Relaxed structures: amorphous Ta52Sc26Hf17Si5 oxide

A learned potential made each cell by melting and quenching, and DFT then relaxed it at 0 K.

A cell of the glass, with its volume free (Hf5O66Sc8Si2Ta16), relaxed in r2SCAN+rVV10:
97
Lattice="10.7948 0 0 0 10.7948 0 0 0 10.7948" pbc="T T T"
O 9.843 2.009 0.231
O 3.242 9.858 0.176
O 2.092 7.073 0.269
O 1.154 3.498 0.544
O 5.378 0.562 0.602
Ta 7.077 9.993 0.641
O 0.665 10.638 0.558
O 9.037 9.536 0.71
O 3.337 4.736 0.836
O 7.287 7.866 0.781
Sc 1.595 8.867 0.927
O 9.153 5.793 1.011
Ta 10.213 3.838 1.179
Ta 5.583 7.059 1.35
Ta 9.204 7.717 1.393
Sc 9.811 0.489 1.643
O 2.797 1.373 1.579
O 5.448 9.135 1.727
Ta 4.124 10.616 1.908
O 5.723 5.331 2.031
O 8.707 3.135 2.244
O 0.201 7.649 2.178
O 0.301 2.063 2.333
O 7.7 10.758 2.344
O 4.044 7.055 2.541
O 2.743 9.408 2.608
O 0.06 4.951 2.718
Si 1.852 1.998 2.771
Hf 3.739 4.962 2.767
O 8.54 8.329 3.111
O 10.376 10.259 3.34
O 2.428 3.374 3.36
O 4.697 0.535 3.525
Ta 0.493 6.5 3.719
Si 8.453 2.755 3.775
O 2.333 6.064 3.907
O 2.01 0.99 4.02
Hf 3.242 8.04 4.141
O 8.853 1.243 4.216
O 6.919 3.138 4.162
Ta 8.413 9.985 4.17
O 5.155 8.825 4.442
O 1.229 8.254 4.461
O 4.393 4.227 4.563
O 6.19 6.285 4.702
O 9.383 3.475 4.878
O 6.851 0.035 5.013
Hf 0.906 10.294 4.959
O 10.049 6.568 5.12
Ta 6.121 4.459 5.232
Sc 2.392 2.589 5.445
Ta 4.952 10.741 5.353
O 7.824 8.42 5.544
O 3.03 9.819 5.501
O 9.715 10.101 5.702
Ta 6.053 7.811 5.917
O 4.209 1.513 6.05
O 3.783 7.409 6.033
O 0.764 1.296 6.068
Sc 9.63 1.666 6.159
O 0.918 4.247 6.158
Sc 9.599 4.901 6.227
O 7.576 4.915 6.609
Sc 9.643 8.229 6.782
O 5.432 3.845 6.902
O 5.678 9.571 6.879
O 0.882 8.831 6.957
Ta 2.698 8.456 7.27
O 2.637 2.951 7.427
O 9.784 3.308 7.542
O 5.961 6.773 7.464
O 8.419 1.059 7.631
O 9.928 6.298 7.81
Ta 0.952 3.612 7.972
Sc 4.42 2.628 8.17
O 8.493 8.883 8.163
O 3.325 9.911 8.272
Hf 7.232 10.367 8.253
Ta 6.371 5 8.35
O 5.53 0.965 8.45
O 2.846 7.17 8.546
O 0.612 1.957 8.895
O 7.198 3.47 9.044
O 4.616 4.641 9.101
O 1.635 4.921 9.125
Sc 8.836 2.308 9.231
O 7.561 6.111 9.458
Ta 9.4 6.094 9.611
Ta 4.379 10.727 9.623
O 3.287 1.558 9.71
O 5.956 9.491 9.755
O 9.839 4.268 9.991
O 7.766 0.433 10.109
Ta 3.071 5.834 10.104
O 10.162 7.622 10.392
O 4.778 6.865 10.537
Hf 1.388 1.604 10.674

A cell of the glass, with its volume free (Hf6O70Sc9SiTa17), relaxed in r2SCAN+rVV10:
103
Lattice="10.9232 0 0 0 10.9232 0 0 0 10.9232" pbc="T T T"
O 5.206 0.586 0.317
Hf 10.342 1.33 0.403
O 1.504 1.426 0.553
O 9.354 6.172 0.586
Hf 0.379 6.536 0.574
Sc 7.887 4.785 0.738
O 5.91 3.673 1.027
O 3.035 9.939 0.956
O 8.697 2.94 1.204
O 4.924 7.269 1.414
Ta 6.893 7.734 1.505
O 6.154 9.593 1.561
O 0.446 8.257 1.702
O 0.697 5.049 1.775
O 9.174 0.222 1.936
O 3.834 4.981 1.96
O 3.595 1.473 2.062
O 7.398 5.861 2.342
Ta 2.097 9.068 2.375
O 0.851 10.69 2.439
O 10.807 2.284 2.465
Sc 5.11 0.055 2.55
Ta 1.674 1.531 2.634
O 8.36 8.31 2.603
Ta 8.549 1.788 2.67
O 2.735 7.317 2.678
O 6.705 1.52 2.784
Sc 4.495 3.291 2.763
Ta 4.339 6.376 3.088
Sc 10.101 9.298 3.095
O 2.219 3.295 3.277
Ta 0.562 4.398 3.532
O 6.056 7.492 3.522
O 3.599 9.893 3.606
O 9.553 4.684 3.815
Hf 8.362 6.628 3.974
O 10.142 7.434 4.095
O 4.915 4.734 4.232
O 1.285 9.086 4.225
O 6.189 10.512 4.276
O 1.993 1.021 4.473
O 4.951 2.101 4.497
O 1.344 5.716 4.474
O 8.721 1.668 4.575
O 4.03 7.258 4.886
O 9.825 10.116 4.953
Ta 6.75 1.282 5.113
O 7.031 3.29 5.059
Hf 5.643 8.73 5.132
O 0.262 3.081 5.155
O 7.64 8.339 5.43
Ta 2.565 10.205 5.418
Sc 9.072 3.564 5.548
Sc 0.719 7.42 5.458
O 7.856 5.639 5.61
Ta 5.173 3.649 5.906
O 4.319 10.235 6.126
Ta 1.628 2.239 6.254
O 3.347 2.857 6.31
O 2.337 8.571 6.355
Ta 8.991 9.358 6.378
O 7.684 0.102 6.469
O 4.167 5.16 6.665
Ta 3.539 6.864 6.74
O 1.695 0.41 6.766
O 5.975 1.876 6.8
O 10.244 8.011 6.783
O 9.742 4.962 7.042
O 1.706 6.316 7.04
O 5.238 8.009 6.962
O 6.308 4.416 7.354
O 8.864 2.642 7.499
Ta 7.829 5.484 7.505
O 0.887 3.086 7.777
O 7.702 7.233 8.061
Sc 4.503 9.534 8.222
O 9.378 10.055 8.226
Hf 7.538 1.313 8.254
O 3.417 7.613 8.569
O 1.117 9.326 8.586
Ta 10.38 4.033 8.668
Sc 1.3 7.378 8.718
O 6.19 10.606 8.677
Si 10.604 9.562 9.229
O 3.316 10.912 9.183
O 6.439 2.68 9.304
O 8.54 4.934 9.299
O 0.344 5.449 9.552
O 4.666 5.264 9.701
O 10.396 7.994 9.821
O 10.184 2.678 9.944
Sc 8.529 7.157 9.893
O 5.211 8.773 10.036
O 7.963 0.634 10.228
O 3.571 2.584 10.314
Ta 5.145 3.548 10.262
Hf 4.199 7.051 10.42
Ta 6.591 10.263 10.547
O 10.626 10.576 10.462
O 2.211 7.058 10.698
Ta 3.273 0.707 10.829
O 6.834 6.479 10.883
O 7.833 8.789 10.906

A cell of the glass, with its volume free (Hf5O66Sc8Si2Ta16), relaxed in r2SCAN+rVV10:
97
Lattice="10.6834 0 0 0 10.6834 0 0 0 10.6834" pbc="T T T"
Ta 4.619 0.599 0.105
Ta 1.479 6.478 0.303
O 10.504 3.545 0.4
Ta 9.103 2.407 0.56
Sc 1.738 2.95 0.563
O 8.92 9.074 0.601
O 10.103 0.835 0.761
O 6.289 10.599 0.945
O 7.187 2.855 0.952
O 2.362 4.781 1.007
O 3.199 7.105 1.007
O 3.073 1.083 1.092
O 6.447 7.692 1.253
O 0.133 6.651 1.584
O 1.037 9.627 1.609
Ta 7.418 9.255 1.717
O 5.611 4.449 1.891
Sc 3.832 5.39 2.335
O 8.205 4.965 2.431
O 1.363 2.104 2.466
O 8.736 2.205 2.59
Ta 2.019 0.267 2.685
Ta 6.96 3.365 2.929
O 0.527 4.325 2.979
O 8.867 9.852 2.979
Sc 10.554 8.604 3.127
O 3.501 9.914 3.145
Ta 9.842 5.614 3.223
Sc 6.71 6.472 3.306
O 8.763 7.358 3.253
O 4.7 6.879 3.446
O 6.5 8.857 3.511
O 6.149 1.909 3.738
O 3.143 4.247 3.834
O 0.509 10.526 3.83
Hf 9.354 0.909 4.005
Ta 1.585 3.281 4.12
O 0.548 6.801 4.106
O 6.429 4.597 4.314
O 2.603 1.472 4.406
Hf 4.511 8.674 4.384
O 10.621 2.237 4.751
O 9.381 4.805 4.827
Sc 8.149 8.596 4.909
O 8.12 2.456 5.138
O 2.629 8.156 5.102
O 7.918 10.629 5.097
O 5.066 0.163 5.21
O 7.012 6.909 5.328
O 10.174 8.627 5.384
Ta 6.648 1.252 5.678
O 0.962 4.034 5.891
Ta 1.097 7.439 5.889
Ta 3.558 1.131 6.011
Ta 9.726 3.343 6.206
Sc 6.619 5.093 6.266
O 5.13 8.697 6.299
O 5.199 2.242 6.623
O 2.817 2.653 6.946
O 2.285 6.091 6.887
O 2.841 10.453 6.925
O 5.041 6.247 7.001
O 10.197 6.444 7.006
O 7.947 8.781 6.964
O 9.745 1.569 7.099
O 8.202 4.17 7.05
Ta 6.365 7.881 7.418
O 1.104 8.596 7.441
O 7.308 0.823 7.473
Si 3.648 6.238 7.802
Sc 9.77 8.399 7.761
Hf 1.615 4.208 7.915
O 7.391 6.254 7.859
O 10.312 3.921 8.067
Si 8.767 0.906 8.215
Hf 4.268 2.796 8.538
O 3.561 4.793 8.515
Ta 9.098 5.55 8.483
O 6.012 3.814 8.588
Sc 2.518 9.46 8.693
O 3.533 7.482 8.838
O 9.47 10.217 8.843
O 4.351 0.757 8.935
O 6.053 8.482 9.136
O 9.314 7.202 9.288
O 2.27 2.881 9.356
O 1.01 5.564 9.425
O 8.548 1.861 9.512
O 1.315 0.079 9.602
O 8.148 4.656 10.015
O 1.04 8.249 10.129
Ta 6.315 4.199 10.402
O 5.348 5.79 10.367
O 4.906 2.627 10.546
O 3.888 9.539 10.547
Ta 0.004 9.856 10.549
Hf 4.859 7.71 10.589

A cell of the glass, with its volume free (Hf5O66Sc8Si2Ta16), relaxed in r2SCAN+rVV10:
97
Lattice="10.7104 0 0 0 10.7104 0 0 0 10.7104" pbc="T T T"
O 7.276 2.256 0.003
O 6.122 9.187 0.065
O 9.171 6.84 0.154
O 3.762 7.463 0.33
Hf 7.935 8.566 0.556
Ta 7.689 5.678 0.692
Hf 0.724 1.19 0.792
O 2.744 1.688 0.8
O 2.503 4.883 0.786
O 5.792 4.851 0.763
O 9.96 2.515 0.86
Ta 4.441 9.037 0.894
O 0.31 10.033 1.215
Ta 6.135 3.022 1.337
O 1.349 7.052 1.655
O 5.316 0.326 1.9
O 7.829 4.192 1.89
O 7.346 7.109 1.948
O 7.854 10.003 1.95
O 3.037 9.922 2.098
O 0.03 4.52 2.429
O 9.509 8.198 2.42
Ta 0.556 8.622 2.413
Ta 3.443 1.055 2.511
Si 6.802 0.33 2.624
O 7.342 1.851 2.607
Ta 1.744 5.205 2.557
O 5.066 8.297 2.608
O 4.68 2.695 2.657
O 1.452 1.327 2.803
Sc 9.344 3.135 2.758
O 3.575 5.89 3.102
O 5.953 5.018 3.708
Sc 7.873 8.426 3.676
O 2.3 3.696 3.786
O 1.066 6.334 4.125
Ta 4.692 7.117 4.058
O 6.77 10.364 4.094
O 0.641 9.115 4.181
Sc 4.251 4.079 4.346
O 3.414 1.116 4.446
O 10.442 2.434 4.413
O 8.348 3.798 4.49
O 9.02 6.473 4.664
O 6.544 7.268 4.709
Ta 1.509 2.023 4.805
Ta 7.414 5.388 4.825
O 3.727 8.302 5.138
O 8.551 9.178 5.401
O 4.251 5.803 5.572
O 1.359 0.329 5.676
Ta 0.031 6.197 5.661
Hf 10.468 9.77 5.895
O 9.319 0.744 5.96
O 7.047 1.86 5.971
Sc 9.085 2.72 6.096
O 4.731 3.199 6.069
Sc 3.536 10.272 6.051
Ta 7.279 10.655 6.051
O 1.624 2.993 6.421
O 5.512 10.25 6.413
O 10.201 4.571 6.531
O 6.989 4.886 6.572
O 1.724 5.734 6.72
O 10.642 7.774 6.668
Hf 3.447 6.895 7.037
Ta 6.024 2.95 7.354
O 2.608 8.762 7.356
O 5.427 7.315 7.524
O 3.007 0.473 7.781
O 8.406 6.769 7.861
O 7.932 10.368 7.858
O 8.034 2.765 8.01
Ta 1.197 4.164 7.974
O 10.685 10.068 7.969
Ta 6.683 6.189 8.212
O 5.244 1.703 8.413
O 5.713 4.481 8.635
O 10.583 3.069 8.726
Ta 1.931 9.829 8.84
Si 9.25 10.316 8.776
O 3.317 6.03 8.867
O 2.704 3.384 8.958
Sc 9.995 7.178 8.984
O 0.607 5.635 9.144
Hf 3.494 1.569 9.497
O 1.404 0.823 9.646
O 1.125 8.287 9.648
Ta 8.872 2.744 9.739
O 9.082 8.977 9.66
O 9.428 0.819 9.788
O 8.47 4.585 9.973
O 6.704 6.743 10.034
Sc 4.186 4.64 10.148
O 3.457 10.052 10.091
Sc 2.017 6.61 10.391
O 4.761 2.745 10.697

A cell of the glass, with its volume free (Hf6O66Sc8SiTa16), relaxed in r2SCAN+rVV10:
97
Lattice="10.8321 0 0 0 10.8321 0 0 0 10.8321" pbc="T T T"
O 1.923 3.126 0.172
Sc 5.692 8.459 0.275
O 4.675 10.207 0.538
Hf 2.738 9.408 0.581
Hf 0.502 4.593 0.71
O 4.661 4.795 0.667
Ta 10.553 8.222 0.821
O 6.973 3.687 1.053
O 6.842 6.719 1.11
O 7.527 1.059 1.234
O 3.883 7.674 1.192
O 2.319 5.386 1.313
Hf 3.423 3.394 1.445
O 9.916 9.867 1.47
O 7.191 9.242 1.591
O 1.369 8.074 1.752
Sc 8.614 2.963 1.867
O 10.035 4.502 2.175
O 9.603 7.151 2.228
O 4.192 1.768 2.383
Ta 8.452 10.739 2.416
O 2.753 10.041 2.473
Ta 7.597 7.625 2.624
O 9.613 1.414 2.846
Sc 2.601 6.925 2.755
O 2.092 3.428 3.14
Ta 3.785 0.321 3.495
O 6.02 7.657 3.573
O 8.6 9.04 3.63
O 1.072 5.859 3.693
O 7.951 5.957 3.713
O 7.852 3.302 3.756
Ta 10.034 5.84 3.835
O 5.225 10.001 3.95
O 7.647 0.49 4.077
O 3.522 7.516 4.434
O 4.977 3.963 4.605
O 2.327 0.501 4.697
Sc 9.056 2.022 4.835
Ta 1.306 3.718 4.812
O 10.135 4.2 4.806
Hf 6.815 4.677 4.818
O 0.406 9.303 4.953
O 4.714 1.423 5.073
Ta 5.081 8.085 5.21
O 0.387 2.077 5.3
O 9.773 7.046 5.273
Hf 6.283 0.216 5.506
Hf 9.258 8.968 5.531
Ta 0.825 0.088 5.733
Si 4.375 2.901 5.679
O 9.706 0.219 5.809
O 2.786 3.037 5.813
O 5.719 6.352 5.773
O 7.047 9.03 5.787
O 7.295 1.954 6.094
O 4.196 9.677 6.14
O 1.499 5.171 6.15
O 7.303 4.603 6.711
O 5.065 2.978 7.146
O 2.447 7.721 7.23
O 1.382 10.191 7.444
O 6.314 10.799 7.496
O 5.309 8.133 7.567
O 8.895 9.372 7.561
Ta 1.316 6.181 7.678
Ta 6.945 2.861 7.8
Sc 6.106 6.079 7.777
Ta 3.357 9.276 7.82
O 8.955 2.872 7.884
O 10.784 7.571 8.011
Ta 7.015 9.152 7.979
O 7.802 7.087 8.127
O 10.57 5.124 8.413
O 3.53 0.315 8.528
O 1.25 2.34 8.547
Sc 10.581 9.535 8.783
O 6.3 4.38 9.013
O 2.445 5.61 9.029
Ta 10.257 2.343 9.09
Ta 9.41 6.503 9.132
O 9.999 0.565 9.312
O 6.866 1.79 9.295
O 3.552 8.554 9.594
Ta 2.73 1.621 9.657
O 5.454 6.632 9.819
O 6.706 9.596 9.765
O 9.329 8.257 10.077
O 8.371 5.407 10.224
O 0.958 9.009 10.319
Sc 3.571 6.291 10.547
O 4.288 2.209 10.592
O 10.818 6.342 10.732
O 2.035 0.445 10.821
Sc 5.963 0.811 10.767
O 10.013 3.119 10.789
Ta 6.518 5.1 10.808

A cell of the glass, with its volume free (Hf5O66Sc8Si2Ta16), relaxed in r2SCAN+rVV10:
97
Lattice="10.591 0 0 0 10.591 0 0 0 10.591" pbc="T T T"
O 3.924 5.436 0.011
Si 10.485 4.705 0.139
O 7.235 1.947 0.225
O 9.47 3.402 0.182
Ta 3.772 7.46 0.265
O 0.215 0.759 0.488
O 4.017 1.563 0.588
O 9.584 7.792 0.743
O 5.536 7.026 0.777
O 3.612 9.458 0.879
Hf 9.623 9.852 1.005
O 6.812 4.566 1.304
O 10.4 5.527 1.528
Ta 7.91 2.963 1.671
O 3.25 3.639 1.728
Sc 8.248 6.34 1.829
O 2.635 7.406 1.823
O 0.864 9.264 1.939
O 7.98 10.201 2.04
O 9.309 1.816 2.308
Sc 0.618 7.241 2.318
Sc 4.412 1.624 2.513
Ta 2.674 9.534 2.533
O 2.319 0.796 2.807
O 6.787 1.987 2.901
O 8.626 4.505 2.952
O 0.966 3.425 3.235
O 4.187 5.875 3.344
O 9.388 7.573 3.295
O 4.525 10.289 3.293
O 6.955 6.844 3.438
Sc 0.526 1.481 3.494
Hf 2.735 4.496 3.456
Ta 8.281 0.606 3.669
O 1.094 5.822 3.801
O 9.952 10.454 3.76
O 4.019 2.939 3.973
Ta 10.191 4.545 4.087
O 2.382 8.488 4.12
O 7.161 9.596 4.349
O 9.377 2.63 4.538
Ta 5.485 6.472 4.488
Ta 8.4 7.637 4.95
O 4.692 8.189 4.972
Ta 5.471 10.139 5.089
O 5.544 1.422 5.289
O 9.332 5.993 5.341
O 5.683 4.748 5.43
O 0.728 1.393 5.564
O 3.114 4.52 5.602
Si 2.955 8.671 5.636
O 8.445 0.821 5.836
Ta 4.586 3.007 5.839
O 0.336 4.015 5.81
O 3.567 10.206 5.913
O 6.764 6.96 6.027
O 8.982 8.798 6.194
O 1.444 9.113 6.334
Ta 9.614 2.213 6.481
O 3.056 2.232 6.704
O 8.55 3.839 6.799
O 6.168 9.745 6.814
O 3.342 7.664 6.902
Hf 1.829 0.485 6.982
Ta 1.981 4.209 7.146
Hf 6.922 5.033 7.233
O 5.8 3.161 7.331
O 1.379 5.992 7.305
Sc 9.959 5.342 7.414
Sc 8.164 10.081 7.635
Sc 5.54 8.051 7.821
O 0.013 0.934 7.892
O 8.356 6.307 7.895
O 0.339 3.431 8.024
Ta 1.693 7.953 8.095
O 8.177 1.583 8.192
O 10.43 7.91 8.248
O 5.621 6.079 8.46
O 3.084 4.152 8.579
O 7.328 8.432 8.613
O 2.191 9.805 8.63
O 5.363 0.883 8.875
Ta 6.6 2.267 9.035
O 7.225 4.213 9.125
O 2.328 1.766 9.391
Ta 8.873 7.568 9.427
O 4.447 8.601 9.363
O 10.167 5.708 9.516
Hf 0.318 2.034 9.673
O 2.175 7.205 9.719
O 9.082 9.612 9.668
Sc 3.767 0.053 9.781
O 5.161 3.467 10.008
Ta 5.927 5.337 10.3
Ta 3.283 3.303 10.441
O 1.277 3.827 10.543
O 7.694 6.419 10.475
